Relaxed structures: Cs2AlGaC4O12

A uniaxial stress strained Cs2AlGaC4O12 along [100]. Positive strain is tensile. Indices refer to the conventional cell of the ordered crystal (P-1). On the hexagonal axes of the simpler crystal in which Ga and Al aren't told apart, [100] is of the type <11-20>. The atoms and the rest of the lattice relaxed, so that the only stress is the imposed one.

Cs2AlGaC4O12 (P-1), relaxed in r2SCAN (VASP):
{"group": "P-1", "cell": {"a": 4.753, "b": 7.375, "c": 8.242, "alpha": 68.23, "beta": 89.95, "gamma": 89.96}, "sites": [["Al", "1g", 0, 0.5, 0.5], ["C", "2i", 0.0021, 0.6556, 0.7784], ["C", "2i", 0.4986, 0.6565, 0.2846], ["Cs", "1a", 0, 0, 0], ["Cs", "1f", 0.5, 0, 0.5], ["Ga", "1e", 0.5, 0.5, 0], ["O", "2i", 0.0875, 0.3437, 0.369], ["O", "2i", 0.1725, 0.3351, 0.1052], ["O", "2i", 0.2366, 0.3403, 0.6836], ["O", "2i", 0.2685, 0.6662, 0.8033], ["O", "2i", 0.3152, 0.6606, 0.3985], ["O", "2i", 0.4151, 0.6698, 0.1314]]}

Cs2AlGaC4O12 (P-1), relaxed in PBEsol (VASP):
{"group": "P-1", "cell": {"a": 4.76, "b": 7.299, "c": 8.253, "alpha": 67.95, "beta": 89.96, "gamma": 89.96}, "sites": [["Al", "1g", 0, 0.5, 0.5], ["C", "2i", 0.002, 0.6571, 0.778], ["C", "2i", 0.4986, 0.6582, 0.2838], ["Cs", "1a", 0, 0, 0], ["Cs", "1f", 0.5, 0, 0.5], ["Ga", "1e", 0.5, 0.5, 0], ["O", "2i", 0.0895, 0.3418, 0.3694], ["O", "2i", 0.1711, 0.3334, 0.1046], ["O", "2i", 0.2358, 0.3384, 0.6855], ["O", "2i", 0.2693, 0.6679, 0.8016], ["O", "2i", 0.3164, 0.6626, 0.3985], ["O", "2i", 0.4129, 0.6716, 0.1308]]}

Cs2AlGaC4O12 (P-1), -2% uniaxial strain along [100], relaxed in r2SCAN (VASP):
{"group": "P-1", "cell": {"a": 4.658, "b": 7.412, "c": 8.263, "alpha": 111.21, "beta": 90.05, "gamma": 90.58}, "sites": [["Al", "1g", 0, 0.5, 0.5], ["C", "2i", 0.0048, 0.6554, 0.2224], ["C", "2i", 0.4987, 0.344, 0.2841], ["Cs", "1a", 0, 0, 0], ["Cs", "1f", 0.5, 0, 0.5], ["Ga", "1e", 0.5, 0.5, 0], ["O", "2i", 0.0903, 0.3423, 0.6309], ["O", "2i", 0.1679, 0.3359, 0.8964], ["O", "2i", 0.228, 0.3421, 0.3141], ["O", "2i", 0.2773, 0.6643, 0.1991], ["O", "2i", 0.3195, 0.6592, 0.5994], ["O", "2i", 0.4126, 0.6707, 0.8681]]}

Cs2AlGaC4O12 (P-1), -2% uniaxial strain along [100], relaxed in PBEsol (VASP):
{"group": "P-1", "cell": {"a": 4.665, "b": 7.336, "c": 8.278, "alpha": 111.53, "beta": 90.04, "gamma": 90.61}, "sites": [["Al", "1g", 0, 0.5, 0.5], ["C", "2i", 0.0048, 0.6568, 0.2229], ["C", "2i", 0.4986, 0.3422, 0.2832], ["Cs", "1a", 0, 0, 0], ["Cs", "1f", 0.5, 0, 0.5], ["Ga", "1e", 0.5, 0.5, 0], ["O", "2i", 0.0921, 0.3403, 0.6305], ["O", "2i", 0.1666, 0.3343, 0.8967], ["O", "2i", 0.2271, 0.3402, 0.3123], ["O", "2i", 0.2781, 0.6657, 0.2007], ["O", "2i", 0.3207, 0.6613, 0.5997], ["O", "2i", 0.4108, 0.6727, 0.8688]]}

Cs2AlGaC4O12 (P-1), -1% uniaxial strain along [100], relaxed in r2SCAN (VASP):
{"group": "P-1", "cell": {"a": 4.706, "b": 7.393, "c": 8.253, "alpha": 111.49, "beta": 90.05, "gamma": 90.24}, "sites": [["Al", "1g", 0, 0.5, 0.5], ["C", "2i", 0.0033, 0.6555, 0.222], ["C", "2i", 0.4998, 0.6562, 0.7156], ["Cs", "1a", 0, 0, 0], ["Cs", "1f", 0.5, 0, 0.5], ["Ga", "1e", 0.5, 0.5, 0], ["O", "2i", 0.089, 0.3431, 0.631], ["O", "2i", 0.1704, 0.3355, 0.8956], ["O", "2i", 0.2324, 0.3412, 0.3152], ["O", "2i", 0.2727, 0.6653, 0.1979], ["O", "2i", 0.3172, 0.6599, 0.6004], ["O", "2i", 0.4137, 0.6702, 0.8683]]}

Cs2AlGaC4O12 (P-1), -1% uniaxial strain along [100], relaxed in PBEsol (VASP):
{"group": "P-1", "cell": {"a": 4.712, "b": 7.317, "c": 8.266, "alpha": 111.79, "beta": 90.04, "gamma": 90.27}, "sites": [["Al", "1g", 0, 0.5, 0.5], ["C", "2i", 0.0033, 0.6569, 0.2224], ["C", "2i", 0.4999, 0.658, 0.7165], ["Cs", "1a", 0, 0, 0], ["Cs", "1f", 0.5, 0, 0.5], ["Ga", "1e", 0.5, 0.5, 0], ["O", "2i", 0.0909, 0.3411, 0.6306], ["O", "2i", 0.1689, 0.3339, 0.8961], ["O", "2i", 0.2316, 0.3393, 0.3135], ["O", "2i", 0.2736, 0.6668, 0.1995], ["O", "2i", 0.3184, 0.6619, 0.6005], ["O", "2i", 0.4118, 0.6722, 0.869]]}

Cs2AlGaC4O12 (P-1), +1% uniaxial strain along [100], relaxed in r2SCAN (VASP):
{"group": "P-1", "cell": {"a": 4.801, "b": 7.356, "c": 8.231, "alpha": 67.95, "beta": 89.95, "gamma": 89.69}, "sites": [["Al", "1g", 0, 0.5, 0.5], ["C", "2i", 0.0009, 0.6557, 0.7788], ["C", "2i", 0.4975, 0.6567, 0.2848], ["Cs", "1a", 0, 0, 0], ["Cs", "1f", 0.5, 0, 0.5], ["Ga", "1e", 0.5, 0.5, 0], ["O", "2i", 0.0859, 0.3445, 0.3689], ["O", "2i", 0.1744, 0.3346, 0.106], ["O", "2i", 0.2405, 0.3394, 0.6825], ["O", "2i", 0.2644, 0.6673, 0.8045], ["O", "2i", 0.3136, 0.6614, 0.3975], ["O", "2i", 0.4166, 0.6694, 0.1312]]}

Cs2AlGaC4O12 (P-1), +1% uniaxial strain along [100], relaxed in PBEsol (VASP):
{"group": "P-1", "cell": {"a": 4.807, "b": 7.282, "c": 8.24, "alpha": 67.66, "beta": 89.96, "gamma": 89.68}, "sites": [["Al", "1g", 0, 0.5, 0.5], ["C", "2i", 0.0009, 0.6573, 0.7784], ["C", "2i", 0.4974, 0.6584, 0.284], ["Cs", "1a", 0, 0, 0], ["Cs", "1f", 0.5, 0, 0.5], ["Ga", "1e", 0.5, 0.5, 0], ["O", "2i", 0.0881, 0.3426, 0.3693], ["O", "2i", 0.1729, 0.3329, 0.1053], ["O", "2i", 0.2399, 0.3376, 0.6844], ["O", "2i", 0.2652, 0.669, 0.8027], ["O", "2i", 0.3147, 0.6634, 0.3976], ["O", "2i", 0.4141, 0.6711, 0.1306]]}

Cs2AlGaC4O12 (P-1), +2% uniaxial strain along [100], relaxed in r2SCAN (VASP):
{"group": "P-1", "cell": {"a": 4.849, "b": 7.337, "c": 8.22, "alpha": 67.66, "beta": 89.96, "gamma": 89.44}, "sites": [["Al", "1g", 0, 0.5, 0.5], ["C", "2i", 0.0001, 0.3441, 0.2209], ["C", "2i", 0.4965, 0.6571, 0.285], ["Cs", "1a", 0, 0, 0], ["Cs", "1f", 0.5, 0, 0.5], ["Ga", "1e", 0.5, 0.5, 0], ["O", "2i", 0.0843, 0.3452, 0.3689], ["O", "2i", 0.1762, 0.334, 0.1069], ["O", "2i", 0.2444, 0.3385, 0.6815], ["O", "2i", 0.2604, 0.6683, 0.8056], ["O", "2i", 0.312, 0.6623, 0.3964], ["O", "2i", 0.418, 0.6689, 0.1309]]}

Cs2AlGaC4O12 (P-1), +2% uniaxial strain along [100], relaxed in PBEsol (VASP):
{"group": "P-1", "cell": {"a": 4.855, "b": 7.265, "c": 8.227, "alpha": 67.38, "beta": 89.96, "gamma": 89.38}, "sites": [["Al", "1g", 0, 0.5, 0.5], ["C", "2i", 0.0003, 0.3426, 0.2212], ["C", "2i", 0.4962, 0.6587, 0.2843], ["Cs", "1a", 0, 0, 0], ["Cs", "1f", 0.5, 0, 0.5], ["Ga", "1e", 0.5, 0.5, 0], ["O", "2i", 0.0868, 0.3434, 0.3692], ["O", "2i", 0.1748, 0.3323, 0.106], ["O", "2i", 0.2439, 0.3367, 0.6834], ["O", "2i", 0.2611, 0.6701, 0.8037], ["O", "2i", 0.313, 0.6643, 0.3966], ["O", "2i", 0.4151, 0.6705, 0.1304]]}

Cs2AlGaC4O12 (P-1), +2% uniaxial strain along [100], other dimensions held, relaxed in r2SCAN (VASP):
{"group": "P-1", "cell": {"a": 4.849, "b": 7.375, "c": 8.242, "alpha": 68.23, "beta": 89.95, "gamma": 89.96}, "sites": [["Al", "1g", 0, 0.5, 0.5], ["C", "2i", 0.0022, 0.6547, 0.78], ["C", "2i", 0.4986, 0.6558, 0.2859], ["Cs", "1a", 0, 0, 0], ["Cs", "1f", 0.5, 0, 0.5], ["Ga", "1e", 0.5, 0.5, 0], ["O", "2i", 0.0818, 0.3452, 0.3682], ["O", "2i", 0.1737, 0.336, 0.1059], ["O", "2i", 0.2422, 0.3402, 0.6804], ["O", "2i", 0.263, 0.6667, 0.8066], ["O", "2i", 0.3142, 0.6604, 0.3973], ["O", "2i", 0.4203, 0.6687, 0.1318]]}

Cs2AlGaC4O12 (P-1), +2% uniaxial strain along [100], other dimensions held, relaxed in PBEsol (VASP):
{"group": "P-1", "cell": {"a": 4.855, "b": 7.299, "c": 8.253, "alpha": 67.95, "beta": 89.96, "gamma": 89.96}, "sites": [["Al", "1g", 0, 0.5, 0.5], ["C", "2i", 0.0022, 0.6563, 0.7796], ["C", "2i", 0.4985, 0.6574, 0.2851], ["Cs", "1a", 0, 0, 0], ["Cs", "1f", 0.5, 0, 0.5], ["Ga", "1e", 0.5, 0.5, 0], ["O", "2i", 0.0841, 0.3433, 0.3686], ["O", "2i", 0.172, 0.3343, 0.1052], ["O", "2i", 0.2414, 0.3385, 0.6824], ["O", "2i", 0.2639, 0.6684, 0.8048], ["O", "2i", 0.3155, 0.6623, 0.3975], ["O", "2i", 0.4178, 0.6704, 0.1313]]}
